Relaxed surfaces of ZrN (P63/mmc)

Miller indices refer to the conventional cell with roughly a = 3.2 Å, c = 10.7 Å. A slab's termination, or an adsorbate's site, needn't be the most stable one. Unless it was free, the lattice is the bulk crystal's, which may come from another functional.

A (10-10) slab (16 N and 16 Zr atoms), relaxed in PBEsol:
32
Lattice="3.1905 0 0 0 10.7028 0 0 0 26.9733" pbc="T T F"
Zr 1.595 8.027 7.738
N 0 6.623 8.42
N 0 9.431 8.42
Zr 1.595 5.437 9.428
Zr 1.595 10.617 9.428
N 0 1.249 10.239
N 0 4.102 10.239
Zr 0 8.027 10.316
Zr 1.595 2.676 11.067
N 1.595 6.633 11.201
N 1.595 9.421 11.201
Zr 0 0.025 12.135
Zr 0 5.326 12.135
N 1.595 1.313 12.994
N 1.595 4.038 12.994
Zr 1.595 8.027 13.07
Zr 0 2.676 13.904
N 0 6.664 13.979
N 0 9.39 13.979
Zr 1.595 5.376 14.838
Zr 1.595 10.678 14.838
N 0 1.281 15.772
N 0 4.07 15.772
Zr 0 8.027 15.906
Zr 1.595 2.676 16.658
N 1.595 6.601 16.735
N 1.595 9.453 16.735
Zr 0 0.086 17.545
Zr 0 5.266 17.545
N 1.595 1.272 18.554
N 1.595 4.079 18.554
Zr 0 2.676 19.235

A (20-21) slab (32 N and 32 Zr atoms), relaxed in PBEsol with the first 28 atoms held:
64
Lattice="3.1905 0 0 1.5953 21.5831 0 0 0 27.8387" pbc="T T F"
N 1.595 19.365 11.61
Zr 1.595 7.136 11.889
Zr 3.191 15.215 12.003
Zr 3.191 1.71 12.118
N 1.595 11.065 12.396
N 3.191 5.639 12.625
Zr 3.191 20.522 12.689
N 1.595 13.821 12.752
N 3.191 8.396 12.981
Zr 1.595 17.75 13.259
Zr 1.595 4.246 13.374
Zr 3.191 12.325 13.488
N 3.191 0.096 13.767
N 3.191 16.254 13.995
N 3.191 2.853 14.122
Zr 1.595 9.554 14.059
N 3.191 19.011 14.351
Zr 3.191 6.782 14.63
Zr 1.595 14.861 14.744
Zr 1.595 1.357 14.858
N 3.191 10.711 15.137
N 1.595 5.286 15.365
Zr 1.595 20.168 15.429
N 3.191 13.468 15.493
N 1.595 8.042 15.721
Zr 3.191 17.397 16
Zr 3.191 3.892 16.114
Zr 1.595 11.971 16.228
N 3.191 8.983 7.831
Zr 1.595 18.447 7.999
N 3.191 16.961 8.487
Zr 1.595 10.076 8.591
N 3.191 19.756 8.86
Zr 3.191 7.469 9.252
Zr 1.595 15.641 9.333
N 3.191 11.371 9.658
N 1.595 5.948 9.817
N 3.191 14.213 9.982
Zr 1.595 20.807 10.021
N 1.595 8.734 10.242
Zr 3.191 18.108 10.543
Zr 1.595 12.697 10.647
Zr 3.191 4.67 10.71
N 1.595 0.421 11.027
N 1.595 16.605 11.239
Zr 3.191 9.919 11.337
N 1.595 3.255 11.39
N 3.191 21.317 16.517
N 1.595 15.864 16.718
Zr 3.191 9.242 16.841
N 1.595 2.496 16.878
N 1.595 18.687 17.085
Zr 1.595 6.301 17.304
Zr 3.191 14.448 17.401
Zr 3.191 1 17.577
N 1.595 10.374 17.912
Zr 3.191 19.888 18.104
N 3.191 4.97 18.165
N 1.595 13.162 18.27
Zr 1.595 3.509 18.772
Zr 3.191 11.676 18.773
N 1.595 20.942 19.273
N 3.191 2.16 19.617
Zr 1.595 0.673 20.111

A (10-11) slab (16 N and 16 Zr atoms), relaxed in PBEsol with the first 15 atoms held:
32
Lattice="3.1905 0 0 1.5953 11.0537 0 0 0 26.6917" pbc="T T F"
Zr 3.191 0.749 11.166
Zr 3.191 8.982 11.389
Zr 1.595 6.161 11.612
N 3.191 4.585 12.156
N 1.595 9.996 12.602
Zr 1.595 3.109 12.726
N 3.191 7.276 12.851
N 3.191 1.634 13.297
Zr 1.595 0.058 13.841
Zr 1.595 8.291 14.064
Zr 3.191 5.47 14.287
N 1.595 3.894 14.831
N 3.191 9.306 15.277
Zr 3.191 2.419 15.402
N 1.595 6.585 15.526
N 3.191 8.513 7.816
Zr 1.595 9.505 8.709
Zr 3.191 6.826 9.03
N 1.595 5.243 9.406
N 3.191 10.637 9.952
Zr 3.191 3.86 10.135
N 1.595 7.953 10.166
N 1.595 2.369 10.634
N 1.595 0.949 15.993
Zr 1.595 10.419 16.494
Zr 3.191 7.636 16.783
Zr 1.595 4.674 16.878
N 3.191 3.237 17.561
Zr 1.595 1.71 17.995
N 1.595 8.628 17.992
N 3.191 0.294 18.676
Zr 3.191 9.813 18.986

A (10-12) slab (20 N and 20 Zr atoms), relaxed in PBEsol:
40
Lattice="3.1905 0 0 0 12.0452 0 0 0 27.6371" pbc="T T F"
N 0 7.257 7.718
N 1.595 3.781 8.644
Zr 0 5.405 8.61
Zr 1.595 8.128 8.719
Zr 0 2.234 9.008
N 1.595 0.649 9.077
Zr 0 11.124 9.407
N 1.595 6.271 9.941
N 0 8.989 10.256
Zr 1.595 4.177 10.992
N 0 2.515 11.127
Zr 0 7.028 11.337
Zr 1.595 0.927 11.377
N 0 11.414 11.602
Zr 1.595 9.758 11.741
N 0 4.982 12.423
N 1.595 7.698 12.777
Zr 0 2.892 13.413
N 1.595 1.249 13.603
Zr 1.595 5.707 13.819
Zr 0 11.73 13.819
N 1.595 10.165 14.034
Zr 0 8.522 14.224
N 1.595 3.716 14.86
N 0 6.432 15.214
Zr 1.595 1.656 15.896
N 0 0 16.035
Zr 0 4.386 16.3
Zr 1.595 10.487 16.26
N 0 8.899 16.51
Zr 1.595 7.237 16.645
N 0 2.425 17.381
N 1.595 5.143 17.696
Zr 0 0.29 18.23
Zr 0 9.18 18.629
N 1.595 10.765 18.56
Zr 1.595 3.286 18.918
Zr 0 6.009 19.027
N 1.595 7.633 18.993
N 0 4.157 19.919
